Relaxed crystal structures

PTeO4F (P4/n), relaxed in r2SCAN+rVV10:
{"group": "P4/n", "origin": 2, "cell": {"a": 6.302, "c": 4.825}, "sites": [["Te", "2c", 0.25, 0.25, 0.2461], ["F", "2c", 0.25, 0.25, 0.8552], ["P", "2a", 0.25, 0.75, 0], ["O", "8g", 0.3193, 0.5669, 0.1907]]}

AsTeO4F (P4/n), relaxed in r2SCAN+rVV10:
{"group": "P4/n", "origin": 2, "cell": {"a": 6.396, "c": 4.845}, "sites": [["Te", "2c", 0.25, 0.25, 0.2672], ["F", "2c", 0.25, 0.25, 0.8762], ["As", "2a", 0.25, 0.75, 0], ["O", "8g", 0.335, 0.5582, 0.2128]]}

Hf(TeO3)F2 (P-1), relaxed in r2SCAN+rVV10:
{"group": "P-1", "cell": {"a": 5.859, "b": 6.561, "c": 5.051, "alpha": 116.99, "beta": 90.44, "gamma": 98.22}, "sites": [["Hf", "2i", 0.1037, 0.7221, 0.8813], ["Te", "2i", 0.3911, 0.2474, 0.5542], ["O", "2i", 0.2812, 0.9326, 0.3046], ["O", "2i", 0.109, 0.3478, 0.4921], ["O", "2i", 0.5711, 0.289, 0.2665], ["F", "2i", 0.1528, 0.0604, 0.8898], ["F", "2i", 0.1884, 0.4968, 1.0674]]}

Hf(TeO3)F2 (P-1), relaxed in r2SCAN+rVV10:
{"group": "P-1", "cell": {"a": 5.546, "b": 6.562, "c": 7.181, "alpha": 112, "beta": 68.13, "gamma": 96.1}, "sites": [["Hf", "2i", 0.1265, 0.7477, 0.9574], ["Te", "2i", 0.1916, 0.2292, 0.3985], ["O", "2i", 0.1654, 0.9266, 0.247], ["O", "2i", 0.9584, 0.3387, 0.3193], ["O", "2i", 0.4863, 0.2987, 0.2044], ["F", "2i", 0.2143, 0.0462, 0.906], ["F", "2i", 0.1914, 0.4071, 0.8734]]}

Hf(SO4)(TeO3) (P3), relaxed in r2SCAN+rVV10:
{"group": "P3", "cell": {"a": 5.115, "c": 6.713}, "sites": [["Hf", "1a", 0, 0, 0], ["S", "1b", "1/3", "2/3", 0.275], ["O", "1b", "1/3", "2/3", 0.4905], ["Te", "1c", "2/3", "1/3", 0.6885], ["O", "3d", 0.0973, 0.3675, 0.1981], ["O", "3d", 0.3425, 0.2984, 0.8346]]}

Ge(TeO3)2 (P21/c), relaxed in r2SCAN+rVV10:
{"group": "P2_1/n", "cell": {"a": 5.225, "b": 7.009, "c": 7.295, "beta": 88.33}, "sites": [["Ge", "2a", 0, 0, 0], ["Te", "4e", 0.4774, 0.1573, 0.2176], ["O", "4e", 0.1828, 0.2141, 0.0858], ["O", "4e", 0.6973, 0.1479, 1.0043], ["O", "4e", 0.5567, 0.417, 0.2578]]}

Ge(SO4)(TeO3) (P3), relaxed in r2SCAN+rVV10:
{"group": "P3", "cell": {"a": 4.754, "c": 6.591}, "sites": [["Ge", "1a", 0, 0, 0], ["S", "1b", "1/3", "2/3", 0.2614], ["O", "1b", "1/3", "2/3", 0.4814], ["Te", "1c", "2/3", "1/3", 0.7039], ["O", "3d", 0.0609, 0.3472, 0.1893], ["O", "3d", 0.3232, 0.314, 0.8509]]}
